Relaxed structures from a DFT study of one N2 molecule in phosphosilicate glass with one P to eight Si (modelled as Si32P4O74)

They can include metastable forms, forms that only their symmetry keeps from distorting, and reference structures, such as a clean host or a free molecule. Many lattices were held, and may come from another functional. Learned potentials proposed many of the starting structures, and made any amorphous part.

A cell of the film with one added N2 (2 N, 74 O, 4 P and 32 Si atoms), relaxed in r2SCAN+rVV10:
112
Lattice="12.0731 -0.0934 -0.0073 -0.094 11.4388 0.0469 -0.0072 0.0464 11.8446" pbc="T T T"
O 3.082 1.125 0.131
O 0.44 0.715 0.168
Si 4.127 6.033 0.191
O 5.626 1.72 0.335
O 1.374 3.146 0.377
O 9.985 11.085 0.403
Si 7.198 1.469 0.5
O 7.606 4.886 0.496
Si 8.617 10.244 0.451
O 7.383 11.291 0.59
Si 1.659 1.586 0.706
Si 1.481 4.689 0.771
P 6.984 6.161 0.815
O 4.084 9.951 0.779
O 10.036 2.803 0.854
O 3.036 5.103 0.919
O 5.452 6.106 1.154
O 8.653 9.29 1.763
O 7.685 2.225 1.861
O 7.631 6.861 2.071
O 6.1 8.91 2.093
Si 9.195 2.689 2.245
O 0.744 4.882 2.224
Si 4.704 9.678 2.224
O 1.647 1.332 2.292
O 0.781 7.448 2.407
Si 7.553 8.428 2.564
N 4.468 3.425 2.928
O 4.943 11.095 3.004
O 9.413 4.071 3.08
P 0.608 6.18 3.096
O 3.714 8.753 3.129
O 9.698 1.518 3.231
N 5.371 3.978 3.269
Si 1.178 0.434 3.524
O 11.69 -0.05 3.577
O 1.859 10.477 3.647
O 11.274 5.899 3.76
O 1.674 5.903 4.23
O 7.763 8.587 4.16
Si 10.322 0.462 4.258
Si 10.348 4.646 4.265
Si 2.849 9.431 4.329
O 9.214 10.696 4.622
Si 5.097 11.186 4.618
O 1.588 1.375 4.77
O 11.371 3.522 4.847
O 4.858 1.282 5.029
O 6.594 10.803 5.042
Si 7.932 9.886 5.146
O 2.052 8.338 5.214
O 3.948 10.227 5.256
O 4.044 6.699 5.379
Si 2.411 6.77 5.394
O 9.429 5.148 5.504
O 10.661 1.153 5.691
Si 11.247 2.578 6.173
O 5.144 3.395 6.223
Si 1.739 1.475 6.345
P 4.727 1.913 6.455
O 3.2 2.046 6.731
O 6.127 5.74 6.651
Si 5.032 6.919 6.661
O 5.851 8.29 6.732
O 8.089 9.478 6.715
O 1.889 6.13 6.79
O 0.604 2.461 6.91
O 7.685 3.666 6.867
Si 9.114 4.417 6.923
O 1.505 11.376 6.957
O 10.249 3.299 7.21
Si 6.212 4.22 7.159
O 5.479 1.243 7.508
Si 6.91 9.009 7.738
O 4.081 6.897 7.98
O 9.095 5.468 8.138
O 3.53 10.606 8.103
Si 2.719 6.036 8.185
P 2.042 10.984 8.375
O 6.149 10.225 8.474
O 3.187 4.532 8.561
O 5.803 4.13 8.713
O 1.299 9.64 8.698
O 7.465 8.037 8.917
Si 4.757 10.537 9.208
O 1.956 0.597 9.331
O 11.42 5.694 9.326
O 1.862 6.639 9.389
Si 4.433 4.22 9.572
Si 9.835 5.487 9.578
O 4.889 0.356 10.139
O 4.342 9.254 10.125
Si 0.478 6.523 10.208
Si 0.654 9.487 10.227
O 4.118 2.865 10.327
O 9.655 4.087 10.34
O 11.547 10.482 10.288
O 9.265 6.781 10.373
Si 8.078 7.875 10.408
O 10.57 1.581 10.452
O -0.008 8.04 10.453
O 4.566 5.447 10.623
O 8.49 9.334 10.977
Si 4.404 1.512 11.143
O 8.059 2.113 11.104
Si 9.575 2.694 11.129
Si 11.199 0.276 11.19
O 1.915 9.604 11.236
O 6.985 7.284 11.496
Si 3.435 9.092 11.451
O 0.722 5.679 11.554
O 3.483 7.538 11.868

A cell of the film with one added N2 (2 N, 74 O, 4 P and 32 Si atoms), relaxed in r2SCAN+rVV10:
112
Lattice="12.0731 -0.0934 -0.0073 -0.094 11.4388 0.0469 -0.0072 0.0464 11.8446" pbc="T T T"
O 0.322 0.642 0.105
O 2.967 1.043 0.063
Si 4.035 5.931 0.147
O 5.509 1.645 0.256
O 1.265 3.071 0.321
O 9.868 11.008 0.33
Si 7.08 1.391 0.426
O 7.542 4.809 0.428
Si 8.501 10.167 0.38
O 7.265 11.213 0.516
Si 1.546 1.508 0.639
Si 1.387 4.611 0.726
P 6.898 6.073 0.748
O 3.967 9.863 0.715
O 9.923 2.719 0.781
O 2.947 5.003 0.888
O 5.371 5.988 1.098
O 8.541 9.221 1.698
O 7.569 2.146 1.786
O 7.539 6.783 2.002
O 5.99 8.817 2.01
O 1.541 1.254 2.226
Si 9.08 2.604 2.171
O 0.646 4.81 2.174
Si 4.601 9.595 2.154
O 0.662 7.378 2.348
Si 7.444 8.35 2.494
O 4.848 11.017 2.916
O 9.299 3.983 3.011
P 0.49 6.112 3.04
O 3.619 8.678 3.078
O 9.582 1.429 3.155
Si 1.064 0.348 3.45
O 11.482 11.302 3.542
O 1.749 10.394 3.57
O 11.15 5.818 3.685
O 7.639 8.515 4.091
Si 10.213 0.377 4.181
Si 10.234 4.562 4.193
O 1.544 5.848 4.186
Si 2.752 9.37 4.268
Si 4.995 11.138 4.528
O 9.109 10.609 4.554
O 1.465 1.285 4.701
O 11.261 3.442 4.776
O 4.751 1.243 4.91
O 6.488 10.751 4.962
Si 7.813 9.817 5.073
O 1.964 8.285 5.168
O 3.841 10.193 5.181
O 3.928 6.617 5.327
Si 2.295 6.71 5.343
O 9.313 5.062 5.434
O 10.555 1.07 5.612
Si 11.138 2.494 6.099
O 5.035 3.343 6.128
Si 1.632 1.394 6.273
P 4.621 1.856 6.345
N 11.08 7.896 6.278
O 3.093 1.981 6.633
O 6.025 5.677 6.595
Si 4.919 6.845 6.604
O 7.966 9.409 6.643
O 1.768 6.08 6.742
O 5.728 8.223 6.67
O 0.494 2.376 6.839
O 7.572 3.594 6.813
Si 9.005 4.335 6.856
O 1.406 11.297 6.893
O 10.135 3.209 7.136
Si 6.096 4.15 7.089
N 10.75 8.115 7.317
O 5.375 1.171 7.387
Si 6.796 8.934 7.672
O 3.974 6.818 7.927
O 3.424 10.514 8.043
O 9.01 5.394 8.065
Si 2.603 5.973 8.132
P 1.938 10.902 8.312
O 6.042 10.15 8.417
O 3.053 4.463 8.506
O 5.669 4.048 8.636
O 1.189 9.56 8.635
O 7.356 7.956 8.846
Si 4.646 10.442 9.151
O 1.854 0.517 9.266
O 11.325 5.603 9.286
O 1.754 6.586 9.337
Si 4.306 4.136 9.505
Si 9.734 5.406 9.513
O 4.774 0.269 10.071
O 4.241 9.157 10.066
O 3.99 2.772 10.244
Si 0.375 6.448 10.162
Si 0.544 9.402 10.165
O 11.445 10.405 10.224
O 9.539 4.003 10.263
O 9.158 6.701 10.302
Si 7.969 7.793 10.337
O 10.457 1.5 10.378
O 11.948 7.868 10.399
O 4.453 5.348 10.571
O 8.375 9.251 10.91
O 7.945 2.031 11.03
Si 11.086 0.198 11.121
Si 4.285 1.428 11.07
Si 9.461 2.611 11.055
O 1.811 9.503 11.168
O 6.878 7.194 11.426
Si 3.331 8.991 11.391
O 0.643 5.611 11.508
O 3.396 7.441 11.824

A cell of the film with one added N2 (2 N, 74 O, 4 P and 32 Si atoms), relaxed in r2SCAN+rVV10:
112
Lattice="11.4814 -0.0971 -0.2241 -0.0976 11.6864 0.1578 -0.2229 0.1594 11.5289" pbc="T T T"
O 10.411 3.474 -0.131
Si 5.226 1.029 -0.029
O 9.05 8.355 0.011
Si 3.529 8.202 0.23
O 7.818 3.575 0.316
Si 11.268 2.224 0.384
O 10.253 0.949 0.532
Si 9.215 4.387 0.466
O 8.338 10.873 0.87
O 2.181 0.168 1.05
P 5.905 7.111 1.1
O 3.104 9.45 1.128
O 1.552 4.862 1.217
O 4.336 7.135 1.192
O 6.515 8.435 1.177
O 0.372 8.281 1.363
O 5.501 1.034 1.567
O 10.613 10.44 1.605
P 9.524 11.551 1.658
O 9.514 4.787 1.986
O 0.424 2.713 2.072
Si 2.604 10.616 2.108
O 6.397 6.183 2.239
P 1.473 3.881 2.283
O 2.791 3.066 2.547
Si 0.029 9.364 2.498
O 9.245 0.384 2.803
O 5.271 3.953 2.868
Si 5.094 0.443 3.022
O 1.39 10.065 3.016
O 3.798 11.061 3.069
Si 6.218 5.117 3.464
O 10.723 8.566 3.456
Si 4.052 3.158 3.578
Si 9.239 4.843 3.572
O 1.062 4.474 3.675
O 4.552 1.676 3.938
O 7.675 4.575 3.852
O 6.209 11.372 3.903
O 9.633 6.295 4.143
O 10.145 3.711 4.281
Si 10.611 7.474 4.63
O 5.517 5.731 4.796
Si 0.233 3.73 4.876
O 3.584 4.003 4.87
O 0.779 2.211 4.978
O 3.095 6.678 5.132
O 8.026 9.872 5.17
O 0.55 6.965 5.285
Si 7.015 11.131 5.261
Si 4.069 5.438 5.489
O 7.776 0.831 5.568
O 10.011 8.247 5.901
O 1.916 9.028 5.896
O 10.337 0.908 5.98
Si 1.931 7.411 5.998
Si 0.44 1.285 6.277
O 0.477 4.441 6.309
O 1.16 11.596 6.299
Si 8.649 8.96 6.361
O 6.02 10.743 6.509
Si 8.905 1.37 6.567
O 3.613 10.892 6.661
O 8.758 2.96 6.771
O 7.618 7.783 6.789
Si 2.068 10.36 6.776
O 4.014 5.202 7.09
O 4.684 8.627 7.112
P 4.83 10.075 7.226
O 2.073 6.905 7.546
N 4.212 2.05 7.584
O 0.781 2.198 7.599
N 5.318 2.164 7.556
O 9.021 9.899 7.607
O 8.415 5.371 7.67
Si 0.547 3.806 7.819
Si 7.715 6.781 8.05
O 8.804 0.706 8.053
Si 8.984 3.911 8.064
Si 2.912 5.671 8.212
O 10.599 3.966 8.348
O 1.757 9.986 8.317
O 1.814 4.506 8.557
Si 9.49 11.043 8.627
O 11.093 11.285 8.571
O 6.26 6.543 8.69
O 4.962 10.61 8.691
O 8.651 7.538 9.127
O 8.132 3.312 9.318
O 3.812 6.011 9.532
Si 0.934 10.752 9.475
O 1.994 0.212 9.912
Si 5.395 5.854 9.852
O 5.761 4.291 9.962
O 9.189 10.648 10.138
Si 5.21 10.13 10.228
Si 6.941 3.29 10.423
O 10.907 7.256 10.402
O 6.774 9.817 10.36
Si 9.303 7.3 10.569
O 4.27 8.854 10.553
O 6.216 1.866 10.675
O 0.521 9.749 10.657
O 8.819 5.875 11.114
Si 2.096 1.174 11.202
O 3.556 1.891 11.186
O 0.808 2.168 11.155
O 1.998 7.645 11.166
Si 8.161 9.945 11.159
O 4.783 11.337 11.191
O 5.9 6.495 11.287
Si 0.526 8.278 11.332

A cell of the film with one added N2 (2 N, 74 O, 4 P and 32 Si atoms), relaxed in r2SCAN+rVV10:
112
Lattice="11.4814 -0.0971 -0.2241 -0.0976 11.6864 0.1578 -0.2229 0.1594 11.5289" pbc="T T T"
O 10.383 3.499 -0.092
Si 3.544 8.184 0.089
O 9.186 8.412 0.074
O 7.773 3.63 0.27
Si 11.278 2.292 0.461
Si 9.176 4.427 0.465
O 10.272 1.021 0.694
O 4.526 4.626 0.736
P 5.21 5.896 0.917
O 3.118 9.447 0.967
O 2.29 0.187 1.118
O 4.303 7.159 1.108
O 8.508 10.846 1.084
O 1.446 5.046 1.249
O 0.477 8.174 1.351
O 5.444 1.04 1.479
O 10.872 10.466 1.475
P 9.752 11.512 1.786
O 9.465 4.848 1.981
O 0.457 2.84 2.115
Si 2.712 10.549 2.057
O 6.183 5.976 2.152
P 1.481 4.042 2.295
Si 0.163 9.321 2.428
O 2.827 3.273 2.493
N 6.502 8.937 2.518
Si 5.068 0.448 2.94
N 7.422 8.458 2.92
O 9.622 0.181 3.017
O 1.539 9.95 2.99
O 3.976 10.874 2.977
O 5.468 3.68 3.147
O 10.741 8.627 3.356
Si 6.238 5.041 3.518
Si 4.021 3.124 3.595
Si 9.301 4.926 3.58
O 1.092 4.588 3.717
O 4.272 1.552 3.838
O 6.288 11.595 3.84
O 7.746 4.744 3.931
O 10.18 3.743 4.244
O 9.786 6.342 4.159
Si 10.665 7.61 4.598
O 5.498 5.74 4.778
Si 0.259 3.8 4.885
O 3.551 4.011 4.864
O 0.833 2.289 5.003
O 3.12 6.732 5.113
O 0.619 7.209 5.318
O 7.891 10.021 5.286
Si 7 11.365 5.252
O 7.887 1.028 5.451
Si 4.051 5.452 5.46
O 10.008 8.458 5.785
Si 2.036 7.558 5.999
O 2.16 9.178 5.965
O 10.432 0.954 6.053
Si 0.532 1.366 6.312
O 0.449 4.523 6.322
Si 8.644 9.067 6.354
O 5.878 11.213 6.445
O 1.31 11.707 6.394
Si 8.98 1.477 6.529
O 8.881 3.065 6.771
O 7.724 7.802 6.762
O 4.955 8.838 6.811
Si 2.118 10.432 6.966
O 4.002 5.221 7.059
P 5.014 10.22 7.268
O 3.634 10.963 7.293
O 2.153 7.021 7.537
O 0.856 2.293 7.626
O 9.043 9.935 7.644
Si 0.569 3.891 7.834
O 8.47 5.433 7.78
O 8.695 0.767 7.966
Si 9.052 3.964 8.11
Si 7.754 6.856 8.06
Si 2.926 5.739 8.178
O 10.655 4.031 8.414
O 1.466 9.958 8.362
O 1.816 4.615 8.559
O 6.256 6.655 8.604
O 5.597 10.409 8.719
Si 9.353 11.136 8.654
O 10.94 11.423 8.775
O 8.595 7.652 9.193
O 8.219 3.276 9.326
O 3.844 6.053 9.472
Si 0.765 10.765 9.568
O 5.865 4.303 9.706
Si 5.428 5.848 9.711
O 1.905 0.155 9.994
O 8.834 10.788 10.12
Si 5.31 10.095 10.293
Si 6.958 3.311 10.356
O 10.898 7.187 10.385
O 4.272 8.869 10.421
O 6.195 1.912 10.618
Si 9.305 7.33 10.593
O 0.335 9.725 10.709
O 2.003 7.678 10.98
O 6.665 9.649 11.027
O 4.741 11.403 11.019
O 3.509 1.914 11.1
O 8.776 5.915 11.112
Si 2.078 1.168 11.24
O 0.793 2.163 11.232
O 5.849 6.466 11.192
Si 0.522 8.223 11.292
Si 8.2 9.977 11.333
Si 4.959 1.237 11.407

A cell of the film with one added N2 (2 N, 74 O, 4 P and 32 Si atoms), relaxed in r2SCAN+rVV10:
112
Lattice="11.4814 -0.0971 -0.2241 -0.0976 11.6864 0.1578 -0.2229 0.1594 11.5289" pbc="T T T"
O 10.412 3.468 -0.136
Si 5.241 1.037 -0.037
O 9.046 8.362 0.019
Si 3.531 8.21 0.205
O 7.82 3.572 0.306
Si 11.275 2.219 0.37
O 10.271 0.935 0.514
Si 9.218 4.38 0.466
O 8.342 10.877 0.88
O 2.154 0.16 1.014
O 4.33 7.122 1.149
P 5.899 7.101 1.087
O 3.12 9.457 1.111
O 1.571 4.845 1.22
O 6.505 8.428 1.157
O 0.38 8.295 1.365
O 5.552 1.073 1.554
O 10.61 10.442 1.638
P 9.529 11.562 1.66
O 9.513 4.764 1.99
O 0.427 2.699 2.062
Si 2.612 10.63 2.08
P 1.478 3.861 2.284
O 6.372 6.197 2.257
Si 0.049 9.373 2.51
O 2.789 3.038 2.557
O 9.246 0.426 2.791
O 5.25 3.97 2.863
Si 5.128 0.472 2.998
O 1.414 10.078 3.009
O 3.807 11.128 3.011
Si 6.206 5.118 3.475
O 10.766 8.567 3.478
Si 4.053 3.15 3.581
Si 9.235 4.846 3.574
O 1.061 4.456 3.673
N 4.463 8.566 3.799
O 4.594 1.685 3.937
O 7.668 4.583 3.851
O 6.226 11.379 3.889
O 9.626 6.307 4.125
N 5.495 8.55 4.214
O 10.142 3.726 4.301
Si 10.611 7.471 4.641
O 5.504 5.689 4.827
Si 0.233 3.719 4.878
O 3.572 3.962 4.887
O 0.759 2.191 4.968
O 3.067 6.613 5.175
O 8.055 9.909 5.19
O 0.531 6.94 5.324
Si 7.011 11.14 5.262
Si 4.058 5.385 5.523
O 7.749 0.849 5.58
O 10.002 8.245 5.906
O 1.926 8.992 5.913
O 10.321 0.899 5.981
Si 1.917 7.374 6.032
Si 0.428 1.261 6.266
O 0.503 4.418 6.312
O 1.137 11.564 6.284
Si 8.65 8.97 6.372
O 6.003 10.732 6.492
Si 8.895 1.372 6.569
O 3.596 10.893 6.67
O 8.752 2.963 6.768
O 7.612 7.796 6.797
Si 2.057 10.339 6.776
O 4.01 5.155 7.124
O 4.67 8.641 7.174
P 4.82 10.091 7.245
O 0.792 2.172 7.587
O 2.068 6.876 7.581
O 9.031 9.892 7.628
O 8.434 5.383 7.666
Si 0.557 3.779 7.82
O 8.793 0.706 8.055
Si 8.992 3.916 8.056
Si 7.713 6.784 8.051
Si 2.909 5.641 8.241
O 10.606 3.947 8.339
O 1.737 9.977 8.318
O 1.815 4.471 8.58
Si 9.49 11.05 8.637
O 11.089 11.303 8.575
O 6.258 6.527 8.684
O 4.972 10.658 8.697
O 8.636 7.537 9.14
O 8.138 3.318 9.308
Si 0.932 10.766 9.473
O 3.812 5.998 9.553
O 2.008 0.228 9.883
Si 5.399 5.84 9.852
O 5.761 4.276 9.952
O 9.195 10.659 10.15
Si 5.216 10.146 10.227
Si 6.947 3.284 10.411
O 10.904 7.282 10.398
O 6.78 9.832 10.357
O 4.277 8.864 10.531
O 6.227 1.855 10.645
Si 9.301 7.307 10.578
O 0.52 9.779 10.669
O 0.816 2.18 11.134
O 8.835 5.879 11.129
O 1.993 7.666 11.145
Si 2.1 1.181 11.182
O 3.565 1.891 11.192
Si 8.163 9.953 11.165
O 4.789 11.337 11.211
O 5.919 6.469 11.288
Si 0.524 8.302 11.33

A cell of the film with one added N2 (2 N, 74 O, 4 P and 32 Si atoms), relaxed in r2SCAN+rVV10:
112
Lattice="11.4814 -0.0971 -0.2241 -0.0976 11.6864 0.1578 -0.2229 0.1594 11.5289" pbc="T T T"
Si 5.423 1.018 -0.066
O 10.422 3.101 -0.148
O 9.557 5.572 -0.072
O 8.851 8.089 0.069
O 10.834 0.487 0.169
O 7.853 3.671 0.318
Si 3.487 8.273 0.422
O 8.509 10.803 0.422
Si 0.037 2.104 0.456
Si 9.382 4.118 0.565
O 2.441 0.265 0.849
P 9.607 0.003 1.07
P 5.902 7.223 1.112
O 6.405 8.598 1.089
O 1.458 4.732 1.153
O 4.345 7.157 1.272
O 0.113 8.694 1.437
O 3.162 9.489 1.402
O 5.597 1.019 1.547
O 8.947 1.152 1.657
O 0.651 2.448 1.955
O 9.639 4.2 2.139
Si 2.638 10.827 2.111
P 1.529 3.745 2.216
O 10.169 10.669 2.196
O 6.479 6.427 2.302
O 2.959 3.144 2.483
Si -0.079 9.725 2.659
O 5.41 4.172 2.894
O 1.27 10.557 2.915
Si 5.169 0.538 3.035
O 3.758 11.292 3.15
O 9.974 6.465 3.407
Si 4.202 3.302 3.538
Si 9.383 4.967 3.52
Si 6.309 5.36 3.533
N 7.558 2.331 3.607
O 1.059 4.293 3.603
O 11.011 8.847 3.759
O 4.742 1.838 3.907
O 7.822 5.012 3.932
N 8.573 2.069 3.976
O 6.209 11.365 3.957
Si 10.683 7.451 4.468
O 10.216 4.152 4.642
O 3.66 4.088 4.835
Si 0.277 3.773 4.932
O 5.543 5.88 4.873
O 0.494 2.17 4.995
O 3.074 6.706 5.177
O 7.967 9.74 5.158
O 0.511 6.861 5.316
Si 6.894 10.937 5.342
Si 4.089 5.501 5.532
O 9.676 7.754 5.673
O 7.612 0.554 5.881
O 1.772 8.976 5.907
Si 1.871 7.36 6.048
O 10.224 0.748 6.127
Si 0.304 1.241 6.317
O 0.846 4.391 6.309
Si 8.665 8.814 6.302
O 1.08 11.583 6.309
O 5.869 10.348 6.451
O 3.519 10.794 6.655
Si 8.8 1.145 6.776
Si 1.956 10.315 6.767
O 8.642 2.735 6.91
O 3.997 5.207 7.126
O 7.575 7.903 7.076
O 4.379 8.461 7.261
O 9.485 9.786 7.298
P 4.652 9.895 7.268
O 8.289 5.294 7.429
O 0.706 2.168 7.613
O 1.999 6.843 7.592
Si 0.604 3.795 7.813
Si 8.953 3.914 7.974
Si 7.698 6.66 8.097
O 8.767 0.393 8.225
O 10.581 4.045 8.153
Si 2.894 5.648 8.262
O 1.676 9.926 8.31
Si 9.634 10.783 8.559
O 1.829 4.454 8.655
O 6.24 6.453 8.737
O 4.864 10.514 8.686
O 11.147 11.328 8.72
O 8.171 3.485 9.336
O 8.734 7.055 9.256
Si 1.053 10.815 9.498
O 3.785 6.011 9.588
O 2.215 0.281 9.721
Si 5.363 5.834 9.926
O 9.283 9.955 9.871
O 5.72 4.269 10.073
O 6.738 9.62 10.186
Si 5.187 10.056 10.223
Si 6.995 3.345 10.446
O 10.941 7.517 10.457
O 6.431 1.846 10.661
Si 9.402 7.124 10.705
O 4.122 8.91 10.654
O 0.768 9.935 10.801
Si 2.352 1.257 11.002
O 3.816 1.942 11.024
O 1.068 2.255 10.962
Si 8.142 9.658 10.972
O 4.965 11.323 11.172
O 5.9 6.54 11.333
O 1.893 7.721 11.537
Si 0.489 8.509 11.502

A cell of the film with one added N2 (2 N, 74 O, 4 P and 32 Si atoms), relaxed in r2SCAN+rVV10:
112
Lattice="11.5251 -0.2075 0.1174 -0.204 11.3472 0.2688 0.1155 0.2684 11.8634" pbc="T T T"
O 8.941 0.073 0.307
Si 1.578 0.409 0.282
O 1.061 5.916 0.304
Si 7.196 7.15 0.385
P 7.593 0.777 0.732
O 9.694 3.141 0.809
O 7.873 5.935 1.199
O 1.583 10.307 1.238
O 2.047 1.597 1.279
Si 3.126 2.811 1.269
O 7.31 8.488 1.315
O 6.451 10.972 1.449
Si 1.9 5.709 1.659
O 3.1 6.804 1.704
O 2.462 4.206 1.753
O 4.796 8.944 1.936
O 7.993 1.512 2.077
Si 6.314 9.484 2.116
Si 9.111 2.711 2.235
O 4.284 2.489 2.367
O 0.052 8.474 2.532
Si 1.216 9.596 2.634
Si 8.367 5.619 2.696
Si 3.728 7.952 2.653
O 8.447 4.006 2.913
O 0.859 5.948 2.857
O 9.795 6.314 2.887
O 10.295 2.129 3.156
O 2.535 8.878 3.233
Si 11.247 6.825 3.327
O 0.776 10.783 3.636
O 6.658 9.697 3.679
O 7.286 6.108 3.811
Si 4.655 2.828 3.902
O 4.443 7.212 3.889
O 5.415 4.244 4.011
O 5.657 1.727 4.512
O 0.882 2.891 4.49
Si 10.887 2.087 4.652
O 3.297 2.764 4.821
Si 6.469 5.148 4.848
O 11.271 6.925 4.924
O 11.003 0.547 5.16
Si 0.434 10.961 5.189
Si 6.636 9.663 5.298
P 2.01 3.356 5.485
Si 4.7 7.315 5.473
O 9.985 3.018 5.612
O 7.563 4.31 5.68
O 2.051 4.785 5.725
O 1.932 0.101 5.777
O 5.534 8.627 5.827
O 8.118 9.204 5.753
O 0.02 9.544 5.823
Si 6.282 1.26 5.931
O 5.585 6.029 5.887
O 6.216 11.018 6.057
O 7.785 1.796 6.198
O 3.259 7.507 6.19
Si 8.552 3.211 6.337
Si 11.335 7.768 6.264
O 1.763 2.476 6.782
O 9.904 7.68 7.001
O 5.327 1.834 7.119
O 0.992 7.366 7.073
Si 1.774 0.883 7.188
Si 8.814 8.87 7.166
P 2.478 7.251 7.507
O 9.486 10.244 7.713
O 0.396 0.403 7.908
O 8.836 3.665 7.86
O 2.959 0.543 8.195
O 2.885 6.072 8.246
O 7.735 8.373 8.234
O 2.699 8.583 8.346
Si 5.223 2.429 8.634
O 7.519 5.796 8.687
Si 10.622 10.479 8.819
O 3.899 3.336 8.919
O 6.508 3.325 8.937
Si 7.822 4.243 8.995
O 11.217 8.962 9.1
Si 7.252 7.27 9.279
N 7.063 11.082 9.383
O 5.654 7.478 9.45
Si 3.632 0.352 9.659
O 5.006 1.183 9.655
O 0.59 7.029 9.817
Si 2.894 8.861 9.947
O 3.827 10.146 10.124
O 10.019 10.963 10.214
Si 3.543 4.136 10.282
O 2.009 4.632 10.255
P 0.106 8.446 10.321
N 6.911 10.419 10.261
O 10.115 2.139 10.443
O 8.484 4.202 10.457
O 4.621 5.3 10.524
O 1.447 9.21 10.625
O 11.007 4.625 10.715
Si 0.847 5.644 10.694
Si 4.854 6.858 10.715
O 7.929 7.5 10.747
O 2.546 0.762 10.776
O 3.441 7.62 10.785
Si 10.276 0.691 11.127
Si 9.833 3.603 11.071
O 10.668 8.249 11.522
O 7.151 1.928 11.585
O 3.757 3.206 11.611
O 0.121 0.843 11.838
O 5.728 7.095 12.054

A cell of the film with one added N2 (2 N, 74 O, 4 P and 32 Si atoms), relaxed in r2SCAN+rVV10:
112
Lattice="11.5251 -0.2075 0.1174 -0.204 11.3472 0.2688 0.1155 0.2684 11.8634" pbc="T T T"
Si 1.627 0.359 0.26
O 1.069 5.971 0.345
O 9.006 0.106 0.35
Si 7.202 7.104 0.423
P 7.616 0.753 0.733
O 9.628 3.169 0.836
Si 3.11 2.791 1.235
O 7.891 5.89 1.228
O 1.593 10.26 1.237
O 2.056 1.556 1.269
O 7.304 8.432 1.368
O 6.502 10.921 1.44
O 2.429 4.172 1.744
Si 1.906 5.693 1.69
O 3.13 6.759 1.736
O 4.793 8.93 1.925
O 7.958 1.506 2.085
Si 6.313 9.455 2.141
O 4.325 2.483 2.274
Si 9.081 2.697 2.258
O 0.05 8.458 2.596
Si 1.224 9.575 2.646
Si 8.37 5.591 2.735
Si 3.74 7.934 2.663
O 0.875 5.933 2.897
O 9.801 6.281 2.923
O 8.431 3.98 2.973
O 10.288 2.109 3.147
O 2.541 8.849 3.242
Si 11.251 6.798 3.373
O 0.813 10.792 3.626
O 6.609 9.68 3.713
Si 4.664 2.796 3.82
O 7.276 6.085 3.836
O 4.479 7.219 3.897
O 5.374 4.233 3.977
O 5.676 1.713 4.445
O 0.85 2.94 4.5
Si 10.876 2.086 4.646
O 3.271 2.644 4.676
Si 6.431 5.111 4.84
O 11.256 6.868 4.975
O 11.027 0.554 5.153
Si 0.432 10.948 5.174
Si 6.584 9.657 5.335
P 2.07 3.308 5.423
Si 4.696 7.282 5.487
O 9.933 2.982 5.599
O 7.497 4.238 5.668
O 2.229 4.729 5.666
O -0.058 9.536 5.747
O 8.077 9.252 5.799
Si 6.232 1.256 5.896
O 5.553 5.977 5.894
O 5.539 8.575 5.885
O 6.091 11.004 6.07
O 1.72 11.366 6.074
O 7.756 1.721 6.176
O 3.243 7.476 6.175
Si 8.495 3.15 6.32
Si 11.297 7.778 6.273
O 1.853 2.426 6.719
O 9.875 7.716 7.029
O 5.291 1.919 7.052
O 0.996 7.493 7.094
Si 1.801 0.853 7.188
Si 8.803 8.924 7.199
N 11.257 4.845 7.486
P 2.474 7.275 7.506
O 9.505 10.301 7.689
O 8.749 3.595 7.848
O 0.406 0.46 7.929
N 0.116 4.23 8.01
O 2.98 0.502 8.201
O 2.804 6.067 8.238
O 7.758 8.461 8.322
O 2.792 8.583 8.339
Si 5.182 2.48 8.587
O 7.611 5.843 8.679
Si 10.612 10.543 8.82
O 3.816 3.316 8.905
O 6.411 3.448 8.912
Si 7.791 4.264 8.978
O 11.222 9.035 9.124
Si 7.294 7.296 9.311
O 5.689 7.446 9.473
Si 3.714 0.334 9.641
O 5.075 1.189 9.57
O 0.577 7.09 9.855
Si 2.968 8.872 9.938
O 3.935 10.133 10.105
O 9.936 11.039 10.177
Si 3.478 4.145 10.258
O 1.952 4.672 10.285
P 0.147 8.531 10.339
O 8.456 4.175 10.437
O 10.186 2.197 10.492
O 4.58 5.287 10.49
O 1.518 9.265 10.58
Si 0.814 5.707 10.745
Si 4.867 6.829 10.724
O 2.661 0.716 10.798
O 10.941 4.738 10.821
O 7.949 7.502 10.795
O 3.473 7.629 10.801
Si 10.302 0.72 11.122
Si 9.81 3.644 11.103
O 7.168 1.873 11.564
O 3.705 3.202 11.57
O 10.747 8.388 11.572
O 0.185 0.785 11.75
O 5.743 7.023 12.07
